Relaxed structures from a DFT study of these cases:
- Pt in place of one Cu atom in the top plane of the Cu(111) surface
- Pt in place of one Cu atom 2.1 Å below the Cu(111) surface
- Pt in place of one Cu atom 4.1 Å below the Cu(111) surface

They can include metastable forms, forms that only their symmetry keeps from distorting, and reference structures, such as a clean host or a free molecule. Many lattices were held, and may come from another functional. Learned potentials proposed many of the starting structures, and made any amorphous part.

A slab (53 Cu and 1 Pt atoms), relaxed in rev-vdW-DF2 with the first 18 atoms held:
54
Lattice="7.6515 0 0 -3.8258 6.6264 0 0 0 23.9" pbc="T T F"
Cu 0 0 5.5
Cu 2.55 0 5.5
Cu 5.101 0 5.5
Cu -1.275 2.209 5.5
Cu 1.275 2.209 5.5
Cu 3.826 2.209 5.5
Cu -2.55 4.418 5.5
Cu 0 4.418 5.5
Cu 2.55 4.418 5.5
Cu 0 1.472 7.583
Cu 2.551 1.472 7.583
Cu 5.101 1.472 7.583
Cu -1.275 3.681 7.583
Cu 1.275 3.681 7.583
Cu 3.826 3.681 7.583
Cu -2.551 5.89 7.583
Cu 0 5.89 7.583
Cu 2.55 5.89 7.583
Cu 1.274 0.735 9.673
Cu 3.823 0.736 9.668
Cu 6.375 0.736 9.669
Cu -0.002 2.943 9.668
Cu 2.549 2.943 9.668
Cu 5.099 2.944 9.672
Cu -1.277 5.153 9.668
Cu 1.273 5.152 9.666
Cu 3.825 5.153 9.669
Cu 5.097 0.001 11.752
Cu 1.273 2.206 11.759
Cu 3.824 2.207 11.762
Cu 6.372 2.207 11.763
Cu -0.006 4.414 11.752
Cu 2.55 4.413 11.752
Cu 5.099 4.414 11.763
Cu -1.279 6.625 11.759
Cu 3.824 6.625 11.759
Cu 5.095 1.471 13.849
Cu -1.282 3.677 13.849
Cu 1.27 3.663 13.82
Cu 3.822 3.676 13.849
Cu -0.018 5.893 13.82
Cu 2.557 5.893 13.819
Cu -0.008 1.471 13.851
Cu 2.55 1.471 13.851
Cu -2.555 5.882 13.851
Cu 1.269 0.732 15.905
Cu 3.805 0.751 15.928
Cu 6.382 0.751 15.927
Cu -0.018 2.919 15.928
Cu 2.554 2.919 15.928
Cu 5.094 2.94 15.902
Pt 1.268 5.149 15.941
Cu -1.307 5.151 15.928
Cu 3.842 5.151 15.927

A slab (53 Cu and 1 Pt atoms), relaxed in rev-vdW-DF2 with the first 18 atoms held:
54
Lattice="7.6515 0 0 -3.8258 6.6264 0 0 0 23.9" pbc="T T F"
Cu 0 0 5.5
Cu 2.55 0 5.5
Cu 5.101 0 5.5
Cu -1.275 2.209 5.5
Cu 1.275 2.209 5.5
Cu 3.826 2.209 5.5
Cu -2.55 4.418 5.5
Cu 0 4.418 5.5
Cu 2.55 4.418 5.5
Cu 0 1.472 7.583
Cu 2.551 1.472 7.583
Cu 5.101 1.472 7.583
Cu -1.275 3.681 7.583
Cu 1.275 3.681 7.583
Cu 3.826 3.681 7.583
Cu -2.551 5.89 7.583
Cu 0 5.89 7.583
Cu 2.55 5.89 7.583
Cu 1.276 0.736 9.664
Cu 3.826 0.739 9.666
Cu 6.375 0.736 9.664
Cu 0 2.946 9.664
Cu 2.552 2.945 9.671
Cu 5.1 2.945 9.671
Cu -1.277 5.152 9.666
Cu 1.277 5.152 9.666
Cu 3.826 5.152 9.671
Cu 2.535 0.008 11.733
Cu 5.116 0.008 11.733
Cu 0 4.4 11.734
Cu 0 0 11.752
Cu -1.276 2.209 11.752
Cu 1.276 2.209 11.753
Cu 3.826 2.213 11.763
Cu 2.554 4.414 11.764
Cu 5.097 4.414 11.764
Cu 0 1.473 13.842
Cu 2.534 1.503 13.853
Cu 5.117 1.503 13.853
Cu -1.295 3.651 13.854
Cu 1.295 3.651 13.854
Cu 3.826 3.68 13.86
Cu -2.586 5.888 13.853
Pt 0 5.889 13.862
Cu 2.586 5.888 13.853
Cu 1.269 0.74 15.914
Cu 6.382 0.74 15.914
Cu 0 2.938 15.914
Cu 2.553 2.946 15.942
Cu 5.098 2.946 15.942
Cu 3.826 5.15 15.941
Cu 3.826 0.768 15.96
Cu -1.304 5.138 15.96
Cu 1.304 5.138 15.96

A slab (53 Cu and 1 Pt atoms), relaxed in rev-vdW-DF2 with the first 18 atoms held:
54
Lattice="7.6515 0 0 -3.8258 6.6264 0 0 0 23.9" pbc="T T F"
Cu 0 0 5.5
Cu 2.55 0 5.5
Cu 5.101 0 5.5
Cu -1.275 2.209 5.5
Cu 1.275 2.209 5.5
Cu 3.826 2.209 5.5
Cu -2.55 4.418 5.5
Cu 0 4.418 5.5
Cu 2.55 4.418 5.5
Cu 0 1.472 7.583
Cu 2.551 1.472 7.583
Cu 5.101 1.472 7.583
Cu -1.275 3.681 7.583
Cu 1.275 3.681 7.583
Cu 3.826 3.681 7.583
Cu -2.551 5.89 7.583
Cu 0 5.89 7.583
Cu 2.55 5.89 7.583
Cu 0 2.927 9.647
Cu -1.291 5.163 9.647
Cu 1.291 5.163 9.647
Cu 1.277 0.737 9.668
Cu 3.826 0.74 9.676
Cu 6.375 0.737 9.668
Cu 2.554 2.943 9.676
Cu 5.098 2.943 9.676
Cu 3.826 5.152 9.668
Cu 0 0 11.765
Cu 2.534 0.03 11.772
Cu 5.118 0.03 11.772
Cu 1.293 2.179 11.772
Cu 3.826 2.209 11.772
Cu 6.358 2.179 11.772
Pt 0 4.418 11.78
Cu 2.585 4.417 11.772
Cu 5.066 4.416 11.772
Cu 0 1.47 13.862
Cu 2.553 1.474 13.874
Cu 5.099 1.474 13.874
Cu -1.292 3.672 13.905
Cu 1.291 3.672 13.905
Cu 3.826 3.678 13.874
Cu -2.553 5.891 13.862
Cu 0 5.909 13.905
Cu 2.552 5.891 13.862
Cu 1.274 0.735 15.927
Cu 3.826 0.743 15.944
Cu 6.378 0.735 15.927
Cu 0 2.942 15.941
Cu 2.557 2.941 15.944
Cu 5.095 2.941 15.944
Cu -1.278 5.155 15.941
Cu 1.278 5.155 15.941
Cu 3.826 5.155 15.927
